Relaxed surfaces of In2S3 (I41/amd)

Miller indices refer to the conventional cell with roughly a = 7.6 Å, c = 32.4 Å. A slab's termination, or an adsorbate's site, needn't be the most stable one. Unless it was free, the lattice is the bulk crystal's, which may come from another functional.

A (001) slab (16 In and 24 S atoms), relaxed in r2SCAN:
40
Lattice="7.6782 0 0 0 7.6782 0 0 0 28.1905" pbc="T T F"
S 0 4.048 7.005
S 0 7.469 7.005
S 3.839 4.017 7.446
S 3.839 7.501 7.446
In 1.907 5.759 7.571
In 5.771 5.759 7.571
In 0 1.92 8.335
In 3.839 0.066 9.976
S 1.933 1.92 9.977
S 5.746 1.92 9.977
In 3.839 3.773 9.976
S 2.006 5.759 10.109
S 5.673 5.759 10.109
In 0 5.759 11.551
S 3.839 0.107 12.525
S 3.839 3.732 12.525
In 2.049 1.92 12.664
In 5.63 1.92 12.664
S 0 0.176 12.872
S 0 3.664 12.872
S 1.744 1.92 15.319
S 5.934 1.92 15.319
In 0 3.968 15.527
In 0 7.549 15.527
S 1.812 5.759 15.665
S 5.866 5.759 15.665
In 3.839 1.92 16.64
S 3.839 3.925 18.081
S 3.839 7.592 18.081
S 0 3.852 18.214
In 1.854 5.759 18.215
In 5.825 5.759 18.215
S 0 7.665 18.214
In 0 1.92 19.856
In 3.839 0.012 20.619
In 3.839 3.827 20.619
S 2.097 5.759 20.745
S 5.581 5.759 20.745
S 2.129 1.92 21.186
S 5.549 1.92 21.186
